Relaxed structures: amorphous Ni74Nb26

A learned potential made each cell by melting and quenching, and DFT then relaxed it at 0 K.

A cell of the glass, with its volume free (26 Nb and 74 Ni atoms), relaxed in r2SCAN:
100
Lattice="10.7394 0 0 0 10.7394 0 0 0 10.7394" pbc="T T T"
Ni 5.343 3.128 0.008
Ni 8.738 6.83 0.142
Ni 6.074 0.778 0.349
Ni 1.256 2.515 0.287
Nb 2.112 8.157 0.468
Nb 9.779 9.137 0.478
Ni 9.842 4.775 0.553
Nb 3.582 1.414 0.72
Ni 6.485 6.856 0.686
Ni 1.438 10.637 0.794
Nb 7.696 2.553 1.187
Nb 1.428 5.134 1.292
Nb 5.682 9.129 1.405
Nb 10.305 1.182 1.642
Ni 3.621 3.887 1.638
Ni 6.135 4.698 1.584
Ni 7.91 10.528 1.598
Nb 4.105 6.491 1.793
Ni 10.448 7.168 2.06
Ni 3.222 9.425 2.136
Ni 7.962 8.06 2.212
Ni 5.495 2.466 2.324
Nb 8.377 5.51 2.402
Ni 9.899 3.399 2.552
Ni 4.831 0.325 2.672
Ni 0.864 9.247 2.662
Ni 1.501 2.967 2.761
Ni 2.111 7.187 3.024
Ni 6.163 6.757 3.126
Nb 2.024 0.607 3.331
Ni 8.407 1.166 3.492
Ni 7.474 3.394 3.563
Ni 2.748 4.89 3.628
Nb 9.372 9.446 3.552
Ni 0.397 5.434 3.674
Ni 4.771 8.722 3.741
Ni 6.85 10.016 3.73
Nb 5.188 4.528 3.78
Ni 3.566 2.48 4.1
Ni 10.587 1.725 4.348
Ni 9.121 6.888 4.314
Nb 6.025 1.499 4.644
Ni 4.141 6.651 4.642
Ni 0.443 7.751 4.581
Ni 9.553 4.058 4.759
Ni 3.999 0.006 4.863
Ni 7.478 5.333 4.931
Nb 7.052 7.941 5.136
Ni 0.396 10.231 5.071
Nb 1.415 3.511 5.361
Nb 2.466 8.739 5.359
Ni 8.251 2.431 5.638
Ni 2.024 6.221 5.591
Ni 2.075 1.025 5.814
Ni 6.038 3.696 5.858
Ni 3.814 4.599 5.916
Nb 8.597 0.028 5.989
Ni 10.528 5.72 6.12
Ni 4.74 8.369 6.137
Ni 6.136 10.195 6.172
Ni 9.766 8.54 6.305
Ni 3.957 2.297 6.553
Ni 5.972 6.077 6.63
Ni 10.726 1.307 6.834
Ni 8.453 6.548 6.824
Ni 6.288 1.75 7.144
Ni 10.411 3.64 7.325
Ni 1.243 9.987 7.327
Nb 3.861 10.629 7.354
Nb 7.881 4.151 7.459
Ni 7.65 8.753 7.465
Ni 2.057 4.703 7.562
Nb 3.796 6.559 7.573
Ni 8.673 1.657 7.899
Nb 0.818 7.084 7.867
Nb 4.996 3.916 8.235
Ni 5.449 8.592 8.29
Ni 9.467 10.13 8.269
Nb 1.866 2.283 8.352
Ni 2.919 8.597 8.578
Nb 6.711 0.007 8.698
Ni 9.37 7.881 8.796
Ni 9.465 5.458 8.853
Nb 6.94 6.657 8.946
Ni 4.495 1.581 9.058
Ni 2.406 0.189 9.43
Ni 7.036 2.487 9.358
Ni 0.716 9.116 9.433
Ni 0.836 4.493 9.514
Ni 0.117 0.759 9.576
Nb 9.676 2.95 9.727
Ni 2.625 6.149 9.776
Ni 3.101 3.774 9.96
Ni 4.468 10.003 10.009
Ni 4.499 7.672 10.248
Ni 8.553 0.668 10.268
Ni 7.52 4.662 10.275
Ni 4.985 5.377 10.255
Ni 0.275 6.798 10.332
Ni 7.423 8.933 10.288

A cell of the glass, with its volume free (26 Nb and 74 Ni atoms), relaxed in r2SCAN:
100
Lattice="10.7463 0 0 0 10.7463 0 0 0 10.7463" pbc="T T T"
Nb 6.38 6.3 0.173
Ni 6.9 2.5 0.314
Nb 6.988 10.673 0.286
Nb 9.539 1.77 0.361
Nb 2.541 3.995 0.484
Ni 8.861 6.103 0.658
Nb 3.515 7.324 0.823
Nb 9.816 8.631 0.771
Nb 4.37 1.263 0.869
Ni 1.172 6.205 0.988
Ni 5.162 4.324 1.062
Ni 10.326 4.257 1.173
Ni 1.488 8.856 1.443
Ni 0.972 2.432 1.608
Ni 6.015 8.459 1.593
Ni 2.103 0.446 1.702
Ni 3.966 9.664 1.843
Ni 10.495 0.169 2.083
Nb 7.827 4.05 2.208
Ni 8.116 7.552 2.213
Ni 3.474 5.462 2.279
Ni 8.11 1.451 2.411
Ni 5.842 2.408 2.433
Ni 3.351 2.975 2.55
Ni 6.042 6.135 2.558
Ni 8.312 9.808 2.635
Ni 6.056 0.028 2.686
Ni 1.336 4.544 2.905
Nb 10.133 6.091 2.88
Ni 1.734 7.154 3.166
Ni 10.426 8.604 3.249
Ni 10.03 2.963 3.323
Ni 4.174 7.656 3.274
Ni 3.838 0.838 3.395
Ni 5.01 4.325 3.645
Ni 6.655 8.311 3.835
Nb 1.943 9.669 3.761
Nb 1.508 1.83 4.09
Ni 7.935 6.209 4.129
Nb 9.851 0.228 4.42
Nb 4.798 9.656 4.61
Ni 8.244 2.152 4.745
Ni 7.013 4.214 4.749
Nb 3.099 5.629 4.75
Nb 5.758 1.963 4.79
Ni 7.282 10.507 4.759
Ni 5.593 6.468 4.879
Ni 3.481 3.051 5.028
Ni 0.545 6.271 5.094
Ni 1.116 3.984 5.211
Nb 8.754 8.265 5.219
Nb 9.426 4.481 5.411
Ni 2.849 8.054 5.383
Ni 0.504 8.568 5.62
Ni 3.446 0.645 5.79
Ni 1.14 0.076 6.107
Ni 10.234 2.197 6.129
Ni 5.157 4.426 6.219
Ni 6.224 8.483 6.288
Ni 5.735 0.31 6.725
Ni 1.856 2.378 6.682
Ni 7.201 2.938 6.798
Nb 7.082 5.926 6.812
Ni 4.33 6.751 6.848
Nb 8.202 0.511 6.938
Ni 2.882 4.619 7
Ni 9.819 6.612 7.041
Ni 9.984 9.706 7.159
Nb 1.635 6.994 7.385
Nb 4.518 2.385 7.464
Ni 0.596 4.54 7.509
Nb 4.093 9.297 7.532
Ni 8.115 8.277 7.68
Ni 8.985 4.434 7.843
Ni 2.73 0.678 8.106
Ni 1.394 9.362 8.16
Nb 0.307 1.148 8.336
Ni 5.934 7.482 8.549
Ni 8.981 2.309 8.606
Ni 6.63 9.829 8.559
Ni 6.797 1.552 8.842
Ni 2.579 3.157 8.857
Ni 6.712 4.041 8.855
Nb 4.567 5.199 8.852
Ni 9.977 8.268 9.036
Ni 8.018 6.248 9.064
Ni 3.528 7.442 9.076
Ni 4.811 0.474 9.311
Ni 2.094 5.466 9.36
Ni 8.906 10.561 9.391
Nb 10.409 5.836 9.576
Ni 0.265 3.374 9.716
Ni 4.814 2.9 9.889
Ni 1.349 7.778 9.972
Nb 2.789 9.913 10.21
Ni 1.864 1.541 10.347
Ni 8.569 4.06 10.293
Ni 7.682 8.348 10.277
Ni 5.087 8.99 10.264
Ni 0.377 10.333 10.388

A cell of the glass, with its volume free (26 Nb and 74 Ni atoms), relaxed in r2SCAN:
100
Lattice="10.7357 0 0 0 10.7357 0 0 0 10.7357" pbc="T T T"
Nb 8.762 9.379 0.036
Ni 1.498 1.526 0.106
Ni 6.842 7.449 0.097
Ni 0.156 7.615 0.195
Ni 5.933 3.437 0.287
Ni 7.916 2.409 0.571
Nb 2.129 5.885 0.566
Ni 7.905 4.952 0.772
Ni 7.078 0.239 0.949
Nb 3.542 3.038 0.929
Ni 10.313 5.43 0.927
Nb 5.22 5.707 1.136
Nb 10.081 1.026 1.285
Ni 1.077 3.63 1.378
Nb 2.188 8.767 1.419
Nb 5.391 9.187 1.361
Ni 8.921 7.325 1.454
Ni 3.577 0.522 1.607
Ni 9.466 3.425 2
Ni 5.599 1.971 2.134
Ni 10.358 9.157 2.072
Ni 3.891 7.395 2.261
Ni 1.348 0.141 2.415
Ni 0.628 6.907 2.531
Ni 6.894 7.02 2.518
Ni 7.905 9.379 2.612
Ni 2.716 5.13 2.847
Ni 2.157 2.29 2.894
Nb 6.749 4.153 2.913
Nb 8.009 1.332 3.007
Ni 8.958 5.58 3.012
Ni 5.892 10.673 3.249
Ni 3.645 9.66 3.39
Ni 4.245 3.532 3.577
Ni 10.607 2.039 3.712
Nb 0.38 4.564 3.742
Ni 5.051 5.962 3.725
Ni 1.296 8.81 3.895
Ni 3.966 1.256 4.02
Nb 9.254 7.785 4.154
Nb 10.152 10.425 4.225
Ni 8.67 3.569 4.292
Ni 3.167 7.44 4.426
Nb 5.912 8.347 4.366
Ni 6.354 2.154 4.556
Ni 1.844 0.325 4.755
Ni 7.274 6.019 4.772
Ni 0.854 6.715 4.934
Ni 7.6 10.136 5.015
Nb 2.116 2.757 5.336
Ni 5.694 4.369 5.264
Ni 8.811 1.5 5.424
Nb 3.331 5.232 5.499
Ni 5.279 0.165 5.562
Ni 9.461 5.504 5.562
Nb 3.405 9.497 5.885
Ni 10.432 3.25 5.951
Ni 7.83 7.911 6.192
Ni 4.743 2.545 6.261
Ni 4.786 7.187 6.271
Ni 0.527 9.282 6.255
Ni 0.267 0.964 6.408
Nb 7.638 3.635 6.554
Ni 2.133 7.557 6.697
Ni 2.97 1.078 6.808
Ni 1.13 5.034 6.783
Ni 6.932 1.175 6.904
Ni 6.208 9.355 7.085
Nb 9.006 10.158 7.089
Nb 10.292 7.124 7.165
Ni 7.696 5.947 7.447
Ni 5.222 4.998 7.461
Ni 9.23 2.068 7.743
Ni 3.077 3.632 7.651
Ni 9.741 4.555 7.876
Ni 4.873 0.333 8.11
Ni 0.965 2.456 8.137
Ni 3.846 8.729 8.205
Nb 2.917 6.11 8.347
Nb 1.594 10.536 8.364
Nb 5.807 7.257 8.522
Nb 5.354 2.788 8.644
Ni 7.978 8.457 8.606
Ni 10.426 8.851 8.868
Ni 7.907 3.579 9.123
Ni 3.161 1.731 9.198
Nb 7.505 0.904 9.279
Ni 0.559 5.791 9.272
Ni 10.133 0.693 9.39
Ni 1.918 8.103 9.46
Ni 6.499 5.243 9.574
Nb 8.88 6.337 9.665
Ni 5.972 9.562 9.707
Ni 1.999 3.822 9.784
Ni 4.2 4.823 9.837
Nb 10.178 3.328 10.095
Ni 3.417 10.077 10.2
Ni 5.136 1.078 10.534
Ni 4.108 7.546 10.478
Ni 0.741 9.998 10.733

A cell of the glass, with its volume free (26 Nb and 74 Ni atoms), relaxed in r2SCAN:
100
Lattice="10.7401 0 0 0 10.7401 0 0 0 10.7401" pbc="T T T"
Ni 4.149 3.192 0.037
Ni 8.862 2.28 0.185
Nb 9.493 6.971 0.314
Nb 4.235 0.517 0.4
Nb 0.481 1.67 0.401
Ni 5.553 9.128 0.411
Ni 1.344 9.91 0.362
Ni 6.417 2.35 0.501
Ni 8.226 4.493 0.572
Ni 2.689 5.389 0.697
Ni 1.351 7.494 0.96
Ni 4.564 6.968 1.068
Nb 0.211 4.449 1.179
Ni 7.042 6.909 1.151
Ni 2.447 2.741 1.478
Ni 7.846 9.246 1.512
Ni 3.204 9.084 1.615
Ni 10.313 8.924 1.784
Ni 6.269 0.254 1.916
Nb 9.192 0.514 2.162
Ni 4.339 4.569 2.179
Ni 4.892 2.273 2.273
Ni 6.731 3.901 2.305
Ni 9.027 3.057 2.431
Ni 1.075 10.696 2.534
Ni 3.198 0.656 2.564
Ni 8.615 5.474 2.647
Ni 0.128 6.408 2.78
Nb 5.465 8.82 2.826
Ni 1.87 4.584 2.933
Nb 2.931 6.812 2.911
Ni 0.648 2.271 3.086
Ni 7.141 1.845 3.277
Nb 8.765 7.849 3.314
Nb 6.21 5.943 3.37
Ni 1.15 8.415 3.413
Ni 3.055 2.832 3.831
Ni 3.178 9.448 4.025
Nb 10.254 4.302 4.164
Nb 7.578 10.27 4.325
Ni 5.485 3.427 4.401
Ni 3.919 5.172 4.44
Nb 4.682 1.023 4.516
Ni 9.415 1.747 4.532
Nb 10.594 10.13 4.583
Ni 2.031 0.884 4.769
Ni 7.822 3.865 4.824
Ni 4.635 7.33 4.78
Ni 6.839 7.873 5.023
Ni 1.676 5.173 5.235
Ni 8.505 6.113 5.274
Ni 5.146 9.52 5.334
Ni 2.488 7.482 5.431
Nb 0.137 7.08 5.451
Ni 7.061 1.64 5.564
Ni 0.903 2.905 5.723
Ni 6.076 5.599 5.83
Ni 8.943 8.531 5.868
Ni 3.549 3.505 5.998
Ni 8.934 0.178 6.408
Nb 2.515 9.709 6.4
Ni 0.445 0.776 6.591
Ni 10.286 4.861 6.628
Ni 3.769 5.769 6.775
Ni 6.954 9.678 6.769
Ni 5.088 0.504 6.941
Nb 9.128 2.632 6.856
Nb 5.889 3.213 6.986
Ni 0.162 9.016 7.104
Nb 2.879 1.694 7.237
Ni 7.958 4.838 7.338
Nb 4.627 7.998 7.364
Nb 7.42 7.386 7.554
Nb 1.746 4.714 7.698
Ni 1.849 7.318 7.789
Ni 7.211 1.073 7.915
Ni 9.852 6.807 8.043
Ni 5.718 5.41 8.224
Ni 0.623 2.499 8.314
Ni 8.873 9.51 8.303
Ni 3.927 3.719 8.51
Ni 3.592 10.378 8.663
Ni 5.824 9.795 8.846
Nb 0.863 10.65 8.848
Ni 9.431 1.216 8.898
Ni 5.161 1.649 9.082
Ni 7.318 3.284 9.168
Nb 9.754 4.297 9.296
Ni 3.537 6.027 9.26
Ni 7.752 5.93 9.509
Ni 0.34 8.317 9.48
Ni 5.607 7.385 9.616
Ni 2.616 1.654 9.692
Ni 0.949 6.032 9.77
Ni 1.748 3.773 10.021
Nb 3.019 8.324 9.966
Ni 7.705 8.408 9.999
Nb 7.372 0.298 10.25
Ni 9.648 10.013 10.552
Nb 5.715 4.975 10.725

A cell of the glass, with its volume free (26 Nb and 74 Ni atoms), relaxed in r2SCAN:
100
Lattice="10.7455 0 0 0 10.7455 0 0 0 10.7455" pbc="T T T"
Ni 7.508 3.042 0.073
Nb 6.562 5.423 0.131
Ni 5.105 9.776 0.146
Ni 2.643 9.692 0.175
Ni 0.311 9.856 0.34
Ni 4.511 7.324 0.459
Nb 1.474 1.325 0.829
Ni 6.717 7.963 0.789
Ni 8.672 9.297 0.849
Ni 5.642 1.436 0.862
Ni 1.332 3.884 1.039
Ni 9.86 2.838 1.065
Nb 3.516 5.154 1.175
Ni 3.569 2.589 1.362
Ni 0.856 6.316 1.44
Ni 8.718 6.744 1.572
Ni 5.733 3.657 1.81
Ni 8.036 4.39 2.046
Nb 3.921 0 2.123
Nb 6.653 10.19 2.066
Ni 10.164 0.632 2.244
Nb 7.9 1.899 2.317
Nb 2.536 7.87 2.271
Ni 10.229 4.872 2.542
Ni 6.36 6.095 2.533
Ni 5.093 8.29 2.542
Nb 10.316 8.653 2.519
Ni 1.613 10.193 2.581
Ni 1.899 5.082 3.176
Nb 0.595 2.809 3.267
Ni 7.519 8.096 3.264
Ni 5.325 1.646 3.399
Ni 3.922 3.758 3.441
Ni 2.837 1.717 3.522
Ni 4.115 6.13 3.462
Ni 8.537 10.195 3.467
Ni 0.418 6.812 3.812
Ni 8.95 3.261 4.118
Nb 6.357 3.967 4.148
Nb 8.613 5.982 4.105
Ni 5.588 9.952 4.333
Ni 3.632 8.407 4.419
Ni 0.989 0.642 4.479
Ni 1.19 8.915 4.685
Ni 7.31 1.34 4.832
Ni 9.442 8.275 4.878
Ni 0.051 4.864 5.006
Nb 5.799 7.324 4.952
Ni 2.201 3.737 5.194
Nb 3.284 10.628 5.269
Nb 9.595 0.484 5.383
Nb 2.426 6.31 5.427
Ni 4.028 2.318 5.552
Ni 4.559 4.801 5.581
Ni 7.528 9.543 5.609
Ni 0.014 2.645 5.731
Ni 6.844 5.451 6.222
Ni 5.521 0.561 6.338
Ni 6.143 2.821 6.388
Ni 0.364 7.31 6.356
Ni 9.189 5.811 6.492
Nb 8.487 3.294 6.629
Ni 2.747 8.537 6.71
Ni 1.094 10.409 6.739
Ni 5.457 8.981 6.944
Ni 9.716 9.338 7.02
Nb 1.915 1.999 7.062
Ni 4.458 6.679 7.092
Ni 3.063 4.429 7.392
Nb 7.825 7.699 7.392
Nb 0.4 4.582 7.545
Nb 7.678 0.177 7.725
Ni 10.149 1.313 7.785
Ni 3.336 10.658 7.819
Ni 4.339 2.178 8.002
Ni 2.055 6.609 8.045
Nb 5.553 4.487 8.1
Ni 7.954 5.268 8.517
Ni 10.141 6.819 8.489
Nb 0.963 8.863 8.694
Ni 5.407 0.144 8.787
Ni 6.713 2.238 8.753
Ni 8.921 3.069 8.961
Ni 5.99 6.893 8.99
Nb 3.967 8.436 8.968
Ni 1.41 0.614 9.197
Ni 6.795 9.063 9.257
Ni 9.231 9.347 9.299
Ni 3.868 5.72 9.474
Ni 0.393 2.915 9.627
Nb 2.732 3.326 9.618
Ni 1.241 5.365 9.873
Ni 8.25 7.209 9.933
Ni 3.683 1.036 10.187
Nb 9.579 0.903 10.284
Ni 5.055 3.388 10.269
Ni 7.279 0.372 10.381
Ni 2.163 7.387 10.491
Nb 9.658 5.039 10.565
Ni 10.451 7.621 10.718
